Relaxed structures: YRu6P4

One point defect at a time was put into YRu6P4: Ru-on-P antisite (9-fold site); P vacancy (6-fold site); Ru vacancy (12-fold site). The perfect cell has 33 atoms. Its lattice was held, and the atoms relaxed.

A neutral Ru-on-P antisite (9-fold site) in YRu6P4 (P-6m2), 33-atom cell, relaxed in r2SCAN:
{"group": "R32", "cell": {"a": 11.955, "c": 11.141}, "sites": [["P", "6c", 0, 0, 0.1638], ["P", "9d", 0, 0.4763, 0], ["P", "18f", 0.0029, 0.4783, 0.6644], ["Ru", "3b", 0, 0, 0.5], ["Ru", "9d", 0, 0.8657, 0], ["Ru", "9e", 0, 0.2018, 0.5], ["Ru", "18f", 0.0009, 0.8665, 0.668], ["Ru", "18f", 0.0017, 0.2023, 0.1669], ["Y", "9e", 0, 0.6708, 0.5]]}

A neutral Ru-on-P antisite (9-fold site) in YRu6P4 (P-6m2), 33-atom cell, relaxed in PBEsol:
{"group": "R32", "cell": {"a": 11.884, "c": 11.096}, "sites": [["P", "6c", 0, 0, 0.1637], ["P", "9d", 0, 0.475, 0], ["P", "18f", 0.0026, 0.4769, 0.6645], ["Ru", "3b", 0, 0, 0.5], ["Ru", "9d", 0, 0.8657, 0], ["Ru", "9e", 0, 0.2021, 0.5], ["Ru", "18f", 0.0008, 0.8666, 0.6681], ["Ru", "18f", 0.0014, 0.202, 0.1668], ["Y", "9e", 0, 0.6705, 0.5]]}

A neutral P vacancy (6-fold site) in YRu6P4 (P-6m2), 33-atom cell, relaxed in r2SCAN:
32
Lattice="-3.4512 -5.9776 3.7135 6.9023 0 3.7135 -3.4512 5.9776 3.7135" pbc="T T T"
Ru -1.336 -3.223 3.702
Ru 1.371 -3.174 3.725
P -3.428 -1.998 3.718
Y -0.006 0.004 3.714
Ru -3.443 0.418 3.723
Ru 3.434 0.399 3.702
Ru -2.083 2.772 3.704
Ru 2.123 2.768 3.725
P 0.017 3.968 3.709
P 4.948 1.128 5.549
P -1.432 -4.853 5.567
Ru -3.426 -3.596 5.566
Ru 3.41 -3.577 5.565
P 0.036 -2.311 5.574
Ru -4.855 -1.182 5.57
Ru -2.05 -1.213 5.575
Ru 2.056 -1.165 5.576
Ru 4.804 -1.229 5.564
P -4.98 1.144 5.568
P -1.954 1.128 5.591
P 1.969 1.143 5.576
Ru 0.015 2.432 5.576
P -3.456 3.701 5.565
P 3.421 3.741 5.573
Ru -1.415 4.78 5.565
Ru 1.352 4.813 5.575
Y 3.423 -5.953 7.425
Ru 1.386 -3.178 7.424
Y -0.035 0.012 7.429
Ru -3.457 0.388 7.43
Ru 2.1 2.772 7.427
P 0.011 3.978 7.427

A neutral P vacancy (6-fold site) in YRu6P4 (P-6m2), 33-atom cell, relaxed in PBEsol:
32
Lattice="-3.4307 -5.9421 3.6986 6.8614 0 3.6986 -3.4307 5.9421 3.6986" pbc="T T T"
Ru -1.337 -3.196 3.688
Ru 1.359 -3.159 3.713
P -3.415 -1.987 3.699
Y -0.009 0.005 3.699
Ru -3.422 0.414 3.707
Ru 3.416 0.402 3.684
Ru -2.069 2.757 3.69
Ru 2.099 2.756 3.71
P 0.014 3.951 3.698
P -1.412 -4.81 5.545
Ru -3.411 -3.574 5.543
Ru 3.388 -3.57 5.54
Ru -4.823 -1.177 5.548
Ru 4.777 -1.218 5.539
P -4.932 1.143 5.549
P 4.904 1.128 5.524
P -3.434 3.665 5.546
P 3.406 3.7 5.547
Ru -1.4 4.752 5.545
P 0.029 -2.314 5.551
Ru -2.041 -1.201 5.553
Ru 2.045 -1.163 5.551
P -1.955 1.131 5.571
P 1.97 1.141 5.55
Ru 0.013 2.414 5.557
Ru 1.355 4.793 5.556
Y 3.412 -5.923 7.398
Ru 1.371 -3.162 7.39
Y -0.026 0.007 7.396
Ru -3.438 0.393 7.404
Ru 2.086 2.757 7.397
P 0.009 3.956 7.397

A neutral Ru vacancy (12-fold site) in YRu6P4 (P-6m2), 33-atom cell, relaxed in r2SCAN:
32
Lattice="-3.4512 -5.9776 3.7135 6.9023 0 3.7135 -3.4512 5.9776 3.7135" pbc="T T T"
Ru -1.354 -3.177 3.716
P -3.456 -1.983 3.734
P 3.441 -1.987 3.714
Y 0.006 -0.003 3.714
Ru 3.449 0.411 3.718
Ru -2.097 2.785 3.709
Ru 2.074 2.762 3.711
Ru -1.384 4.799 5.542
P -1.5 -4.826 5.56
P 1.482 -4.841 5.57
Ru -3.447 -3.563 5.557
Ru 3.449 -3.612 5.588
P -0.022 -2.265 5.581
Ru -2.089 -1.211 5.583
Ru 2.055 -1.201 5.599
Ru 4.834 -1.172 5.573
P -1.971 1.109 5.576
P 1.948 1.12 5.572
P -4.896 1.192 5.579
P 4.957 1.152 5.565
Ru -0.019 2.377 5.567
P 3.422 3.644 5.562
P -3.447 3.73 5.569
Ru 1.401 4.797 5.553
Ru 1.348 -3.191 7.442
P -3.462 -1.993 7.406
Y -6.843 -0.048 7.4
Ru -3.465 0.428 7.412
Ru 3.442 0.423 7.432
Ru -2.082 2.785 7.423
Ru 2.089 2.779 7.427
Y 0.071 -0.028 7.454

A neutral Ru vacancy (12-fold site) in YRu6P4 (P-6m2), 33-atom cell, relaxed in PBEsol:
32
Lattice="-3.4307 -5.9421 3.6986 6.8614 0 3.6986 -3.4307 5.9421 3.6986" pbc="T T T"
Ru -1.35 -3.16 3.702
P -3.441 -1.97 3.723
P 3.424 -1.977 3.699
Y 0.006 -0.003 3.699
Ru 3.43 0.409 3.702
Ru 2.062 2.749 3.696
Ru -2.083 2.771 3.694
P -1.479 -4.792 5.539
P 1.461 -4.805 5.548
Ru -3.43 -3.542 5.536
P 1.952 1.123 5.548
P 4.911 1.15 5.544
Ru -0.016 2.366 5.542
P 3.417 3.617 5.54
P -3.427 3.69 5.548
Ru -1.375 4.769 5.523
Ru 1.395 4.766 5.53
Ru 3.432 -3.591 5.566
P -0.02 -2.266 5.557
Ru -2.078 -1.201 5.559
Ru 2.044 -1.194 5.573
Ru 4.805 -1.169 5.553
P -1.971 1.114 5.552
P -4.854 1.174 5.556
Ru 1.342 -3.169 7.411
P -3.445 -1.977 7.373
Y -6.81 -0.045 7.374
Y 0.065 -0.022 7.42
Ru -3.446 0.422 7.383
Ru 3.42 0.419 7.402
Ru -2.069 2.767 7.394
Ru 2.075 2.764 7.397
